Relaxed point defects in KNa3Sb4Be4 (P-3m1)

Each is one defect in a periodic cell, named by the atoms that it adds and removes. Nearby atoms may have rearranged, and its site needn't be the most stable one. Unless it was free, the lattice is the bulk crystal's, which may come from another functional.

Na in place of one Sb atom (Be28K7Na22Sb27, charge +1, atomic moments summing to 0.4 μB), relaxed in r2SCAN:
84
Lattice="8.3369 7.2199 0 -2.0842 10.8299 0 0 0 19.3158" pbc="T T T"
K 2.072 3.605 0.013
K -0.007 7.221 0.018
K 4.17 7.219 0.018
K 8.331 7.227 0.009
K 2.081 10.837 0.013
K 6.255 10.824 0.005
K 4.173 14.44 0.014
Sb 0.009 2.403 2.731
Sb 2.091 6.012 2.718
Sb 6.26 6.014 2.722
Sb 0.008 9.622 2.716
Sb 4.177 9.623 2.715
Sb 2.091 13.234 2.712
Sb 6.261 13.233 2.717
Be 0.016 4.802 2.764
Be 4.186 4.802 2.762
Be 2.101 8.412 2.76
Be 6.27 8.412 2.765
Be 0.018 12.02 2.766
Be 4.186 12.021 2.762
Be 6.27 15.632 2.766
Na -0.002 0.013 4.998
Na 2.072 3.619 5.002
Na 0.014 7.216 4.992
Na 4.165 7.22 4.992
Na 2.078 10.832 4.982
Na 6.262 10.819 5.004
Na 4.171 14.44 4.974
Sb 4.166 4.833 7.308
Be 2.066 6.033 7.338
Be 6.241 6.039 7.313
Sb 2.077 8.427 7.318
Be -0.01 9.64 7.292
Be 4.149 9.638 7.304
Sb 4.146 12.047 7.261
Be 6.233 13.248 7.297
Be 2.06 13.261 7.285
Sb 6.247 15.643 7.284
Be -0.013 2.425 7.403
Sb -0.01 4.82 7.409
Sb 6.253 8.44 7.407
Sb -0.008 12.042 7.35
Na -2.011 10.601 9.543
Na 2.126 10.799 9.545
Na 6.004 10.979 9.536
Na 2.272 3.655 9.578
Na 0.015 7.209 9.622
Na 4.199 7.241 9.634
Na 4.174 14.45 9.573
Na -0.106 2.349 11.446
Be 0.236 11.949 11.665
Be 4.233 4.801 11.963
Sb 2.143 5.993 11.984
Sb 6.296 6.02 11.972
Be 2.054 8.402 11.984
Sb -0.012 9.599 11.951
Sb 4.138 9.607 12.001
Sb 2.183 13.243 11.957
Sb 6.287 13.224 12.01
Be 6.259 15.638 11.991
Be 0.048 5.016 12.143
Be 4.22 12.005 12.071
Be 6.047 8.328 12.38
Na 2.118 3.607 14.31
Na 8.328 7.215 14.32
Na 2.053 10.848 14.324
Na 6.254 10.814 14.329
Na 4.077 7.18 14.397
Na 0.017 7.265 14.372
Na 4.182 14.445 14.36
Be -0.025 2.416 16.533
Sb -0.012 4.816 16.575
Sb 4.156 4.814 16.614
Be 2.06 6.028 16.575
Be 6.23 6.029 16.563
Sb 2.068 8.431 16.625
Sb 6.234 8.424 16.591
Be -0.027 9.64 16.564
Be 4.144 9.639 16.563
Sb -0.015 12.038 16.576
Sb 4.156 12.035 16.601
Be 2.063 13.247 16.563
Be 6.23 13.247 16.559
Sb 6.238 15.646 16.604

Be in place of one Sb atom (Be29K7Na21Sb27, charge -3), relaxed in r2SCAN:
84
Lattice="8.3369 7.2199 0 -2.0842 10.8299 0 0 0 19.3158" pbc="T T T"
Sb -0.035 2.429 2.7
Be 4.134 4.83 2.749
Sb 2.046 6.038 2.709
Sb 6.214 6.039 2.702
Sb -0.037 9.648 2.708
Sb 4.132 9.646 2.702
Be 4.136 12.049 2.747
Sb 2.051 13.258 2.7
Sb 6.215 13.261 2.7
Be -0.037 4.83 2.76
Be 2.049 8.44 2.753
Be 6.22 8.441 2.757
Be -0.032 12.05 2.755
Be 6.216 15.663 2.752
Na 2.06 3.629 5.046
Na 4.145 7.224 5.048
Na 8.316 7.235 5.046
Na 6.218 10.843 5.047
Na 2.076 10.854 5.047
Na -0.03 7.239 5.05
Na 4.144 14.446 5.053
Sb -0.011 4.826 7.316
Sb 6.242 8.432 7.317
Sb -0.002 12.04 7.311
Be -0.012 2.42 7.412
Sb 4.158 4.82 7.362
Be 2.069 6.027 7.38
Be 6.237 6.033 7.376
Sb 2.078 8.432 7.352
Be -0.016 9.642 7.372
Be 4.16 9.64 7.376
Sb 4.16 12.041 7.362
Be 2.07 13.247 7.372
Be 6.238 13.252 7.373
Sb 6.244 15.655 7.357
Na 0.015 7.18 9.733
Na 4.207 7.206 9.732
Na 2.062 10.828 9.734
Na 4.186 14.43 9.735
Na 0.04 0.196 9.866
Na 1.921 3.444 9.863
Na 6.453 10.705 9.856
Be 0.068 2.323 11.978
Be -0.001 4.543 11.973
Be 4.222 4.784 11.968
Sb 2.084 5.931 11.972
Sb 6.294 6.048 11.971
Be 2.102 8.359 11.972
Be 6.456 8.574 11.979
Sb 0.036 9.608 11.98
Sb 4.199 9.577 11.971
Be 4.201 12.005 11.97
Be -0.149 12.125 11.982
Sb 2.11 13.199 11.97
Sb 6.308 13.193 11.977
Be 6.279 15.618 11.975
Na 0.028 0.199 14.097
Na 1.925 3.467 14.101
Na 6.439 10.705 14.102
Na 0.02 7.174 14.218
Na 4.196 7.201 14.213
Na 2.069 10.839 14.214
Na 4.184 14.429 14.212
Be -0.019 2.417 16.513
Be 2.063 6.023 16.533
Be 6.23 6.031 16.528
Be -0.025 9.639 16.533
Be 4.152 9.637 16.531
Be 2.063 13.244 16.537
Be 6.234 13.247 16.535
Sb -0.016 4.821 16.642
Sb 4.152 4.816 16.585
Sb 2.07 8.428 16.596
Sb 6.235 8.429 16.628
Sb -0.01 12.037 16.634
Sb 4.154 12.038 16.575
Sb 6.236 15.651 16.583
K 2.058 3.625 19.294
K -0.032 7.244 19.296
K 4.142 7.227 19.291
K 8.31 7.234 19.291
K 2.066 10.84 19.29
K 6.22 10.843 19.286
K 4.14 14.453 19.275
